Relaxed structures from a DFT study of these cases:
- the reaction Hf* + THF(g) → Hf(THF)* at a top Hf atom (originally bonded to 4 O and 3 Cl) on chlorinated monoclinic HfO2(-111), with 9.2 Cl per nm²
- the reaction Hf(THF)* + 4 Cl* → Hf vacancy + HfCl4(THF)(g) at a top Hf atom (originally bonded to 4 O and 3 Cl) on chlorinated monoclinic HfO2(-111), with 9.2 Cl per nm²
- the reaction Hf* + 4 Cl* → Hf vacancy + HfCl4(g) at a top Hf atom (originally bonded to 4 O and 3 Cl) on chlorinated monoclinic HfO2(-111), with 9.2 Cl per nm²
- the reaction Hf* + 4 Cl* + THF(g) → Hf vacancy + HfCl4(THF)(g) at a top Hf atom (originally bonded to 4 O and 3 Cl) on chlorinated monoclinic HfO2(-111), with 9.2 Cl per nm²
- a top Hf atom (originally bonded to 4 O and 3 Cl) carrying 1 THF on chlorinated monoclinic HfO2(-111), with 9.2 Cl per nm²

They can include metastable forms and reference structures, such as a clean host or a free molecule. Learned potentials proposed many of the starting structures, and made any amorphous part.

A slab (C4Cl24H8Hf36O61), relaxed in r2SCAN+rVV10 with the first 42 atoms held:
133
Lattice="11.8704 0 0 -4.9449 11.0328 0 0 0 30" pbc="T T F"
Cl 4.511 2.11 6
Cl -1.092 5.788 6.001
Cl 5.171 9.465 6
Cl -0.351 2.509 6.469
Cl 5.913 6.187 6.468
Cl 0.31 9.863 6.469
Cl 7.944 3.608 6.684
Cl 2.34 7.286 6.684
Cl -3.265 10.963 6.684
Cl 7.888 0.628 6.99
Cl 2.283 4.305 6.99
Cl -3.322 7.982 6.99
O 10.39 0.469 8.192
Hf 9.594 2.335 8.177
O 4.785 4.146 8.191
Hf 3.989 6.012 8.177
O -0.821 7.824 8.192
Hf -1.616 9.69 8.177
Hf 3.752 2.41 8.281
Hf -1.853 6.087 8.281
Hf 4.413 9.765 8.281
O 4.139 0.48 8.472
O -1.466 4.158 8.473
O 4.799 7.835 8.473
Hf 6.124 0.074 8.667
Hf 0.519 3.752 8.666
Hf 6.784 7.429 8.666
O 1.78 2.051 8.759
O 8.045 5.729 8.76
O 2.44 9.406 8.759
Hf 0.452 0.42 8.874
Hf 6.717 4.098 8.874
Hf 1.112 7.775 8.874
O 5.896 2.092 9.122
O 0.29 5.77 9.121
O 6.556 9.447 9.121
O -0.585 2.196 9.509
O 5.681 5.873 9.509
O 0.076 9.551 9.509
O 8.383 2.891 9.671
O 2.777 6.569 9.671
O -2.828 10.246 9.671
O 3.766 2.914 10.382
O -1.825 6.603 10.397
O 4.42 10.27 10.393
O 6.619 0.194 10.729
O 1.016 3.888 10.753
O 7.296 7.559 10.756
O 0.224 0.287 10.987
O 6.496 3.937 11.008
O 0.881 7.639 10.979
Hf 5.457 2.016 11.251
Hf -0.161 5.723 11.3
Hf 6.118 9.358 11.266
O 4.19 0.413 11.47
O -1.411 4.076 11.468
O 4.869 7.76 11.452
Hf -0.289 2.317 11.624
Hf 0.354 9.654 11.598
Hf 8.53 3.459 11.697
Hf 6.008 5.974 11.673
Hf 2.941 7.183 11.689
Hf -2.693 10.842 11.672
O 9.676 1.659 11.844
O -1.568 9.055 11.821
Hf 2.798 3.778 11.94
O 4.039 5.376 11.863
Hf 8.403 0.032 11.97
Hf -2.786 7.4 11.989
O 8.116 5.478 12.241
O 1.729 1.846 12.302
O 2.365 9.192 12.263
O 7.225 1.844 12.541
O 1.644 5.646 12.546
O -3.967 9.295 12.52
O 4.498 2.831 12.859
O -1.087 6.53 12.909
O 5.112 10.117 12.883
O 6.096 6.209 13.598
O 0.429 10.059 13.639
O -0.155 2.927 13.677
O 2.598 0.005 13.79
O 8.745 3.56 13.789
O 3.22 7.425 13.805
O 2.486 3.754 14.056
O -3.241 7.353 14.145
O 3.062 10.841 14.191
O 0.203 0.127 14.446
Hf 1.485 1.751 14.411
Hf 7.698 5.362 14.387
Hf 2.017 9.034 14.386
Hf 7.552 1.948 14.631
Hf 2.3 5.82 14.575
Hf -3.504 9.386 14.575
O 6.462 3.729 14.706
O 0.839 7.377 14.672
O 9.645 1.571 14.762
Hf 4.504 3.186 14.847
Hf 5.179 10.728 14.831
O -1.533 8.982 14.893
O 5.65 1.355 15.034
Hf -1.161 7.032 15.01
Hf -1.475 3.415 15.135
O -2.195 5.284 15.234
Hf -0.752 10.931 15.163
O 3.208 1.742 15.496
O 3.968 5.061 15.61
Cl 6.254 8.576 15.589
Cl 0.537 4.977 16.151
Cl 0.085 2.031 16.646
Cl 0.945 9.853 16.644
Cl 3.04 7.441 16.812
Cl -2.798 10.457 16.843
Cl 8.489 2.953 16.875
Cl 6.916 5.883 16.854
Cl 4.216 10.556 17.044
Cl -1.414 7.274 17.421
Hf 4.528 5.539 17.509
Cl 5.07 3.177 17.655
H 2.2 3.006 18.02
O 2.713 4.948 18.588
H 1.149 6.331 18.572
C 2.257 3.579 18.942
H 0.124 3.871 18.926
C 1.849 5.931 19.306
Cl 5.152 6.688 19.492
H 3.017 3.155 19.599
C 0.939 3.785 19.647
H 2.505 6.713 19.677
H 0.72 2.955 20.318
C 1.156 5.113 20.365
H 0.226 5.588 20.675
H 1.798 4.985 21.24

A slab (C4Cl24H8Hf36O61), relaxed in r2SCAN+rVV10 with the first 42 atoms held:
133
Lattice="11.8704 0 0 -4.9449 11.0328 0 0 0 30" pbc="T T F"
Cl 4.511 2.11 6
Cl -1.092 5.788 6.001
Cl 5.171 9.465 6
Cl -0.351 2.509 6.469
Cl 5.913 6.187 6.468
Cl 0.31 9.863 6.469
Cl 7.944 3.608 6.684
Cl 2.34 7.286 6.684
Cl -3.265 10.963 6.684
Cl 7.888 0.628 6.99
Cl 2.283 4.305 6.99
Cl -3.322 7.982 6.99
O 10.39 0.469 8.192
Hf 9.594 2.335 8.177
O 4.785 4.146 8.191
Hf 3.989 6.012 8.177
O -0.821 7.824 8.192
Hf -1.616 9.69 8.177
Hf 3.752 2.41 8.281
Hf -1.853 6.087 8.281
Hf 4.413 9.765 8.281
O 4.139 0.48 8.472
O -1.466 4.158 8.473
O 4.799 7.835 8.473
Hf 6.124 0.074 8.667
Hf 0.519 3.752 8.666
Hf 6.784 7.429 8.666
O 1.78 2.051 8.759
O 8.045 5.729 8.76
O 2.44 9.406 8.759
Hf 0.452 0.42 8.874
Hf 6.717 4.098 8.874
Hf 1.112 7.775 8.874
O 5.896 2.092 9.122
O 0.29 5.77 9.121
O 6.556 9.447 9.121
O -0.585 2.196 9.509
O 5.681 5.873 9.509
O 0.076 9.551 9.509
O 8.383 2.891 9.671
O 2.777 6.569 9.671
O -2.828 10.246 9.671
O 3.765 2.914 10.38
O -1.826 6.602 10.398
O 4.42 10.27 10.392
O 6.619 0.194 10.729
O 1.015 3.888 10.754
O 7.297 7.558 10.757
O 0.224 0.287 10.987
O 6.496 3.938 11.007
O 0.88 7.639 10.978
Hf 5.457 2.016 11.25
Hf -0.162 5.724 11.301
Hf 6.118 9.357 11.265
O 4.189 0.413 11.469
O -1.411 4.076 11.469
O 4.869 7.76 11.453
Hf -0.289 2.317 11.624
Hf 0.354 9.654 11.597
Hf 8.53 3.46 11.698
Hf 6.007 5.974 11.674
Hf 2.941 7.184 11.69
Hf -2.693 10.842 11.673
O 9.676 1.66 11.847
O -1.569 9.054 11.821
Hf 2.797 3.778 11.938
O 4.039 5.376 11.866
Hf 8.403 0.033 11.967
Hf -2.786 7.399 11.992
O 8.113 5.478 12.248
O 1.728 1.845 12.301
O 2.366 9.192 12.261
O 7.226 1.847 12.538
O 1.644 5.648 12.546
O -3.968 9.296 12.521
O 4.497 2.83 12.854
O -1.088 6.528 12.911
O 5.113 10.118 12.881
O 6.092 6.211 13.6
O 0.429 10.057 13.635
O -0.157 2.924 13.678
O 2.596 0.005 13.789
O 8.746 3.56 13.791
O 3.224 7.428 13.81
O 2.484 3.752 14.051
O -3.243 7.354 14.147
O 3.063 10.845 14.184
Hf 1.485 1.753 14.412
Hf 7.692 5.364 14.393
Hf 2.017 9.037 14.383
O 0.203 0.131 14.456
Hf 7.554 1.948 14.629
Hf 2.303 5.82 14.575
Hf -3.503 9.386 14.577
O 6.462 3.729 14.702
O 0.843 7.382 14.672
O 9.648 1.571 14.775
Hf 4.504 3.181 14.842
Hf 5.179 10.726 14.829
O -1.532 8.982 14.892
O 5.652 1.349 15.019
Hf -1.161 7.031 15.012
Hf -1.476 3.419 15.136
O -2.205 5.287 15.241
Hf -0.751 10.929 15.16
O 3.21 1.739 15.493
O 3.952 5.039 15.621
Cl 6.257 8.576 15.59
Cl 0.523 4.991 16.128
Cl 0.948 9.85 16.64
Cl 0.095 2.055 16.66
Cl 3.036 7.396 16.845
Cl -2.795 10.458 16.845
Cl 8.491 2.961 16.876
Cl 6.862 5.887 16.879
Cl 4.198 10.537 17.033
Cl -1.418 7.279 17.419
Hf 4.489 5.47 17.539
Cl 5.123 3.124 17.602
H 2.231 2.754 18.182
O 2.684 4.737 18.594
H 1.479 6.439 18.602
H -0.09 4.615 18.788
C 2.435 3.347 19.072
C 1.728 5.637 19.29
H 3.346 2.999 19.549
C 0.569 4.744 19.647
Cl 5.02 6.565 19.572
H 0.605 2.57 19.917
C 1.257 3.437 20.025
H 2.251 6.034 20.162
H -0.018 5.168 20.461
H 1.609 3.476 21.058

A slab (C4Cl24H8Hf36O61), relaxed in r2SCAN+rVV10 with the first 42 atoms held:
133
Lattice="11.8704 0 0 -4.9449 11.0328 0 0 0 30" pbc="T T F"
Cl 4.511 2.11 6
Cl -1.092 5.788 6.001
Cl 5.171 9.465 6
Cl -0.351 2.509 6.469
Cl 5.913 6.187 6.468
Cl 0.31 9.863 6.469
Cl 7.944 3.608 6.684
Cl 2.34 7.286 6.684
Cl -3.265 10.963 6.684
Cl 7.888 0.628 6.99
Cl 2.283 4.305 6.99
Cl -3.322 7.982 6.99
O 10.39 0.469 8.192
Hf 9.594 2.335 8.177
O 4.785 4.146 8.191
Hf 3.989 6.012 8.177
O -0.821 7.824 8.192
Hf -1.616 9.69 8.177
Hf 3.752 2.41 8.281
Hf -1.853 6.087 8.281
Hf 4.413 9.765 8.281
O 4.139 0.48 8.472
O -1.466 4.158 8.473
O 4.799 7.835 8.473
Hf 6.124 0.074 8.667
Hf 0.519 3.752 8.666
Hf 6.784 7.429 8.666
O 1.78 2.051 8.759
O 8.045 5.729 8.76
O 2.44 9.406 8.759
Hf 0.452 0.42 8.874
Hf 6.717 4.098 8.874
Hf 1.112 7.775 8.874
O 5.896 2.092 9.122
O 0.29 5.77 9.121
O 6.556 9.447 9.121
O -0.585 2.196 9.509
O 5.681 5.873 9.509
O 0.076 9.551 9.509
O 8.383 2.891 9.671
O 2.777 6.569 9.671
O -2.828 10.246 9.671
O 3.766 2.914 10.382
O -1.825 6.603 10.397
O 4.42 10.27 10.393
O 6.619 0.194 10.73
O 1.016 3.888 10.754
O 7.296 7.559 10.756
O 0.224 0.287 10.987
O 6.496 3.937 11.008
O 0.881 7.639 10.978
Hf 5.457 2.016 11.251
Hf -0.161 5.723 11.3
Hf 6.118 9.357 11.266
O 4.19 0.413 11.469
O -1.411 4.075 11.468
O 4.869 7.76 11.452
Hf -0.289 2.317 11.624
Hf 0.354 9.654 11.598
Hf 8.53 3.459 11.697
Hf 6.007 5.974 11.673
Hf 2.941 7.184 11.689
Hf -2.693 10.842 11.672
O 9.676 1.659 11.844
O -1.568 9.054 11.821
Hf 2.798 3.778 11.94
O 4.039 5.376 11.864
Hf 8.402 0.032 11.969
Hf -2.786 7.399 11.989
O 8.116 5.478 12.242
O 1.729 1.846 12.301
O 2.365 9.192 12.263
O 7.225 1.844 12.541
O 1.643 5.646 12.546
O -3.967 9.295 12.52
O 4.498 2.83 12.859
O -1.087 6.53 12.909
O 5.111 10.116 12.883
O 6.096 6.21 13.598
O 0.43 10.059 13.639
O -0.154 2.927 13.676
O 2.599 0.005 13.789
O 8.745 3.559 13.789
O 3.22 7.425 13.806
O 2.486 3.754 14.056
O -3.241 7.353 14.145
O 3.061 10.841 14.19
O 0.203 0.127 14.444
Hf 1.485 1.751 14.411
Hf 7.698 5.362 14.387
Hf 2.016 9.035 14.386
Hf 7.552 1.947 14.632
Hf 2.3 5.82 14.576
Hf -3.503 9.385 14.575
O 6.462 3.729 14.706
O 0.839 7.377 14.672
O 9.645 1.57 14.762
Hf 4.504 3.186 14.846
Hf 5.18 10.727 14.83
O -1.533 8.982 14.893
O 5.65 1.355 15.033
Hf -1.161 7.032 15.01
Hf -1.475 3.415 15.134
O -2.195 5.284 15.233
Hf -0.752 10.932 15.163
O 3.208 1.742 15.496
O 3.969 5.06 15.61
Cl 6.257 8.578 15.594
Cl 0.537 4.976 16.152
Cl 0.083 2.029 16.645
Cl 0.943 9.852 16.644
Cl 3.037 7.437 16.815
Cl -2.797 10.458 16.843
Cl 8.491 2.953 16.876
Cl 6.917 5.884 16.854
Cl 4.209 10.554 17.04
Cl -1.416 7.274 17.42
Hf 4.529 5.537 17.509
Cl 5.072 3.175 17.654
H 2.198 3.006 18.002
O 2.715 4.94 18.589
H 1.154 6.326 18.578
C 2.257 3.57 18.929
H 0.123 3.861 18.915
C 1.851 5.919 19.311
Cl 5.152 6.689 19.491
H 3.016 3.137 19.581
C 0.938 3.771 19.635
H 2.508 6.697 19.689
H 0.719 2.936 20.301
C 1.154 5.095 20.363
H 0.223 5.568 20.672
H 1.793 4.961 21.239

A slab (C4Cl24H8Hf36O61), relaxed in r2SCAN+rVV10 with the first 42 atoms held:
133
Lattice="11.8704 0 0 -4.9449 11.0328 0 0 0 30" pbc="T T F"
Cl 4.511 2.11 6
Cl -1.092 5.788 6.001
Cl 5.171 9.465 6
Cl -0.351 2.509 6.469
Cl 5.913 6.187 6.468
Cl 0.31 9.863 6.469
Cl 7.944 3.608 6.684
Cl 2.34 7.286 6.684
Cl -3.265 10.963 6.684
Cl 7.888 0.628 6.99
Cl 2.283 4.305 6.99
Cl -3.322 7.982 6.99
O 10.39 0.469 8.192
Hf 9.594 2.335 8.177
O 4.785 4.146 8.191
Hf 3.989 6.012 8.177
O -0.821 7.824 8.192
Hf -1.616 9.69 8.177
Hf 3.752 2.41 8.281
Hf -1.853 6.087 8.281
Hf 4.413 9.765 8.281
O 4.139 0.48 8.472
O -1.466 4.158 8.473
O 4.799 7.835 8.473
Hf 6.124 0.074 8.667
Hf 0.519 3.752 8.666
Hf 6.784 7.429 8.666
O 1.78 2.051 8.759
O 8.045 5.729 8.76
O 2.44 9.406 8.759
Hf 0.452 0.42 8.874
Hf 6.717 4.098 8.874
Hf 1.112 7.775 8.874
O 5.896 2.092 9.122
O 0.29 5.77 9.121
O 6.556 9.447 9.121
O -0.585 2.196 9.509
O 5.681 5.873 9.509
O 0.076 9.551 9.509
O 8.383 2.891 9.671
O 2.777 6.569 9.671
O -2.828 10.246 9.671
O 3.765 2.914 10.382
O -1.825 6.604 10.396
O 4.42 10.27 10.393
O 6.619 0.194 10.729
O 1.015 3.888 10.753
O 7.296 7.559 10.756
O 0.224 0.287 10.987
O 6.496 3.937 11.008
O 0.881 7.639 10.979
Hf 5.457 2.016 11.251
Hf -0.161 5.723 11.301
Hf 6.118 9.358 11.266
O 4.19 0.414 11.469
O -1.411 4.076 11.468
O 4.869 7.76 11.452
Hf -0.289 2.317 11.624
Hf 0.355 9.654 11.598
Hf 8.53 3.459 11.697
Hf 6.007 5.974 11.673
Hf 2.941 7.183 11.69
Hf -2.692 10.843 11.673
O 9.677 1.659 11.845
O -1.568 9.055 11.821
Hf 2.797 3.777 11.94
O 4.038 5.375 11.863
Hf 8.403 0.032 11.969
Hf -2.786 7.4 11.989
O 8.115 5.478 12.241
O 1.729 1.847 12.302
O 2.366 9.192 12.263
O 7.225 1.844 12.541
O 1.643 5.646 12.547
O -3.967 9.295 12.519
O 4.497 2.83 12.859
O -1.088 6.53 12.909
O 5.112 10.117 12.883
O 6.094 6.209 13.597
O 0.431 10.06 13.638
O -0.154 2.929 13.677
O 2.599 0.006 13.789
O 8.745 3.56 13.789
O 3.221 7.423 13.805
O 2.487 3.755 14.057
O -3.242 7.353 14.144
O 3.063 10.841 14.191
O 0.204 0.128 14.445
Hf 1.487 1.752 14.413
Hf 7.698 5.362 14.386
Hf 2.018 9.034 14.386
Hf 7.553 1.948 14.632
Hf 2.299 5.82 14.577
Hf -3.503 9.386 14.575
O 6.463 3.729 14.706
O 0.839 7.378 14.671
O 9.646 1.571 14.763
Hf 4.505 3.185 14.844
Hf 5.18 10.728 14.831
O -1.532 8.982 14.889
O 5.652 1.355 15.035
Hf -1.162 7.032 15.011
Hf -1.474 3.416 15.134
O -2.197 5.284 15.234
Hf -0.751 10.931 15.162
O 3.212 1.741 15.494
O 3.965 5.055 15.617
Cl 6.257 8.578 15.593
Cl 0.531 4.987 16.156
Cl 0.087 2.033 16.643
Cl 0.944 9.852 16.644
Cl 3.041 7.44 16.809
Cl -2.797 10.458 16.84
Cl 8.488 2.954 16.873
Cl 6.906 5.883 16.852
Cl 4.215 10.557 17.044
Cl -1.429 7.282 17.417
Hf 4.524 5.533 17.514
Cl 5.086 3.176 17.662
H 1.235 3.502 18.47
O 2.703 4.955 18.613
H 1.121 6.316 18.637
H 2.885 2.89 18.747
C 2.162 3.649 19.023
C 1.877 5.965 19.338
Cl 5.164 6.692 19.488
H 2.552 6.773 19.602
H 0.203 5.162 20.438
C 1.92 3.836 20.496
C 1.286 5.231 20.543
H 1.269 3.062 20.9
H 2.869 3.812 21.036
H 1.507 5.753 21.472

A slab (C4Cl24H8Hf36O61), relaxed in r2SCAN+rVV10 with the first 42 atoms held:
133
Lattice="11.8704 0 0 -4.9449 11.0328 0 0 0 30" pbc="T T F"
Cl 4.511 2.11 6
Cl -1.092 5.788 6.001
Cl 5.171 9.465 6
Cl -0.351 2.509 6.469
Cl 5.913 6.187 6.468
Cl 0.31 9.863 6.469
Cl 7.944 3.608 6.684
Cl 2.34 7.286 6.684
Cl -3.265 10.963 6.684
Cl 7.888 0.628 6.99
Cl 2.283 4.305 6.99
Cl -3.322 7.982 6.99
O 10.39 0.469 8.192
Hf 9.594 2.335 8.177
O 4.785 4.146 8.191
Hf 3.989 6.012 8.177
O -0.821 7.824 8.192
Hf -1.616 9.69 8.177
Hf 3.752 2.41 8.281
Hf -1.853 6.087 8.281
Hf 4.413 9.765 8.281
O 4.139 0.48 8.472
O -1.466 4.158 8.473
O 4.799 7.835 8.473
Hf 6.124 0.074 8.667
Hf 0.519 3.752 8.666
Hf 6.784 7.429 8.666
O 1.78 2.051 8.759
O 8.045 5.729 8.76
O 2.44 9.406 8.759
Hf 0.452 0.42 8.874
Hf 6.717 4.098 8.874
Hf 1.112 7.775 8.874
O 5.896 2.092 9.122
O 0.29 5.77 9.121
O 6.556 9.447 9.121
O -0.585 2.196 9.509
O 5.681 5.873 9.509
O 0.076 9.551 9.509
O 8.383 2.891 9.671
O 2.777 6.569 9.671
O -2.828 10.246 9.671
O 3.769 2.919 10.382
O -1.881 6.591 10.419
O 4.456 10.276 10.375
O 6.619 0.212 10.737
O 1.001 3.848 10.732
O 7.292 7.542 10.759
O 0.237 0.274 10.997
O 6.501 3.985 10.966
O 0.874 7.645 10.996
Hf 5.442 2.021 11.257
Hf -0.193 5.712 11.278
Hf 6.129 9.362 11.271
O 4.854 7.762 11.406
O 4.203 0.41 11.488
O -1.415 4.085 11.5
Hf -0.269 2.292 11.613
Hf 5.971 5.978 11.567
Hf 8.521 3.494 11.695
Hf 2.913 7.195 11.707
Hf 0.396 9.656 11.651
Hf -2.674 10.808 11.699
O 9.664 1.698 11.845
O 4.062 5.37 11.842
O -1.547 9.036 11.827
Hf 8.395 0.082 11.914
Hf 2.799 3.766 11.95
Hf -2.779 7.422 12.052
O 2.453 9.212 12.238
O 1.781 1.819 12.296
O 7.936 5.512 12.404
O 1.584 5.564 12.446
O 7.227 1.987 12.483
O -3.956 9.253 12.578
O 4.536 2.877 12.866
O -1.114 6.531 12.926
O 5.166 10.167 12.869
O -0.169 2.742 13.627
O 0.494 10.075 13.643
O 3.023 7.255 13.736
O 8.857 3.573 13.83
O -2.309 10.966 13.804
O 8.002 0.052 13.978
Cl 5.776 6.727 13.996
O 2.527 3.739 14.067
O -3.218 7.326 14.252
Hf 1.523 1.673 14.405
Hf 1.878 5.727 14.511
Hf 2.24 9.035 14.46
O 0.249 0.1 14.565
Hf 7.617 1.979 14.583
Hf 7.834 5.352 14.551
O 6.481 3.84 14.716
Hf -3.425 9.38 14.704
Hf 5.108 10.634 14.815
Hf 4.527 3.182 14.874
O 5.712 1.438 14.971
O 0.068 5.057 14.989
O 0.896 7.484 14.973
O -1.461 8.929 14.991
Hf -1.303 3.496 15.105
Hf -1.088 6.915 15.09
O 9.655 1.542 15.182
Hf -0.629 10.888 15.16
O 3.296 1.699 15.409
O -2.322 5.228 15.54
O 3.856 9.281 15.512
Cl 3.619 5.324 16.228
Cl 6.559 8.961 16.265
Cl 0.424 2.525 16.656
Cl 1.116 10.014 16.695
Cl -2.565 10.549 16.918
Cl 6.952 5.858 17.009
Cl 8.303 2.794 17.136
Cl -1.029 7.078 17.512
Cl 4.991 2.835 17.646
Hf 6.766 4.05 18.784
H -1.392 4.534 18.864
H 8.603 7.03 19.239
O 8.57 4.97 19.548
C 9.864 4.3 19.737
H 9.662 3.234 19.804
Cl 5.376 5.44 20.04
C 8.668 6.352 20.088
H -1.126 6.915 20.199
Cl 7.112 2.312 20.325
H 7.809 6.47 20.745
C -1.865 6.405 20.814
C -1.479 4.935 20.999
H -0.404 4.794 21.102
H -1.956 6.932 21.763
H -1.978 4.499 21.868

A slab (C4Cl24H8Hf36O61), relaxed in r2SCAN+rVV10 with the first 42 atoms held:
133
Lattice="11.8704 0 0 -4.9449 11.0328 0 0 0 30" pbc="T T F"
Cl 4.511 2.11 6
Cl -1.092 5.788 6.001
Cl 5.171 9.465 6
Cl -0.351 2.509 6.469
Cl 5.913 6.187 6.468
Cl 0.31 9.863 6.469
Cl 7.944 3.608 6.684
Cl 2.34 7.286 6.684
Cl -3.265 10.963 6.684
Cl 7.888 0.628 6.99
Cl 2.283 4.305 6.99
Cl -3.322 7.982 6.99
O 10.39 0.469 8.192
Hf 9.594 2.335 8.177
O 4.785 4.146 8.191
Hf 3.989 6.012 8.177
O -0.821 7.824 8.192
Hf -1.616 9.69 8.177
Hf 3.752 2.41 8.281
Hf -1.853 6.087 8.281
Hf 4.413 9.765 8.281
O 4.139 0.48 8.472
O -1.466 4.158 8.473
O 4.799 7.835 8.473
Hf 6.124 0.074 8.667
Hf 0.519 3.752 8.666
Hf 6.784 7.429 8.666
O 1.78 2.051 8.759
O 8.045 5.729 8.76
O 2.44 9.406 8.759
Hf 0.452 0.42 8.874
Hf 6.717 4.098 8.874
Hf 1.112 7.775 8.874
O 5.896 2.092 9.122
O 0.29 5.77 9.121
O 6.556 9.447 9.121
O -0.585 2.196 9.509
O 5.681 5.873 9.509
O 0.076 9.551 9.509
O 8.383 2.891 9.671
O 2.777 6.569 9.671
O -2.828 10.246 9.671
O 3.766 2.917 10.351
O -1.872 6.597 10.416
O 4.449 10.29 10.415
O 6.628 0.183 10.732
O 0.997 3.867 10.729
O 7.282 7.555 10.764
O 0.229 0.269 10.996
O 6.49 3.971 10.969
O 0.888 7.653 10.994
Hf 5.473 1.999 11.224
Hf -0.201 5.714 11.288
Hf 6.103 9.373 11.308
O 4.844 7.765 11.401
O 4.21 0.402 11.486
O -1.424 4.083 11.493
Hf -0.273 2.29 11.6
Hf 5.989 5.97 11.561
Hf 0.388 9.651 11.642
Hf 8.505 3.492 11.731
Hf 2.92 7.19 11.709
Hf -2.675 10.813 11.68
O 4.054 5.373 11.837
O -1.552 9.04 11.833
O 9.681 1.689 11.882
Hf 2.786 3.772 11.9
Hf 8.406 0.088 11.979
Hf -2.789 7.403 12.052
O 1.779 1.816 12.272
O 2.446 9.213 12.278
O 7.943 5.519 12.371
O 7.233 1.935 12.458
O 1.593 5.602 12.474
O -3.955 9.273 12.578
O 4.491 2.851 12.777
O -1.105 6.534 12.922
O 5.158 10.145 12.966
O -0.114 2.806 13.588
O 0.501 10.039 13.661
O 8.838 3.585 13.841
O 3.068 7.299 13.783
O -2.32 11.003 13.8
Cl 5.77 6.703 13.941
O 2.525 3.742 14.02
O 8.043 0.024 14.105
O -3.202 7.326 14.229
Hf 1.53 1.711 14.403
Hf 2.195 9.04 14.435
Hf 1.937 5.729 14.531
O 0.221 0.139 14.596
O 6.452 3.824 14.556
Hf 7.814 5.369 14.627
Hf 7.608 2.009 14.672
Hf 4.545 3.146 14.721
Hf -3.43 9.377 14.66
O 5.648 1.399 14.845
Hf -1.258 3.541 15.047
O 0.132 5.118 15.004
O 0.914 7.523 14.962
O -1.469 8.954 14.963
Hf 5.134 10.736 14.952
O 9.711 1.649 15.129
Hf -1.084 6.932 15.104
Hf -0.686 10.911 15.136
O 3.288 1.733 15.454
O -2.264 5.228 15.508
O 3.717 9.312 15.839
Cl 6.528 8.767 16.061
Cl 3.764 5.083 16.215
Cl 0.473 2.606 16.616
Cl 1.034 10.067 16.764
Cl 7.055 5.753 16.885
Cl -2.653 10.535 16.895
Cl 7.568 2.387 17.052
Cl -1.164 7.179 17.491
Cl 10.09 0.183 17.616
Hf 3.585 9.291 17.872
Cl 2.366 7.283 18.053
H 5.099 6.294 18.624
H 6.803 9.64 18.653
H 7.825 7.467 18.838
O 5.191 8.345 18.931
C 6.44 8.987 19.437
C 5.13 6.951 19.488
C 7.347 7.829 19.749
Cl 2.636 10.403 19.708
H 4.207 6.883 20.057
H 6.775 5.775 20.228
C 6.387 6.789 20.319
H 6.15 9.567 20.315
H 8.125 8.119 20.455
H 6.18 6.992 21.371
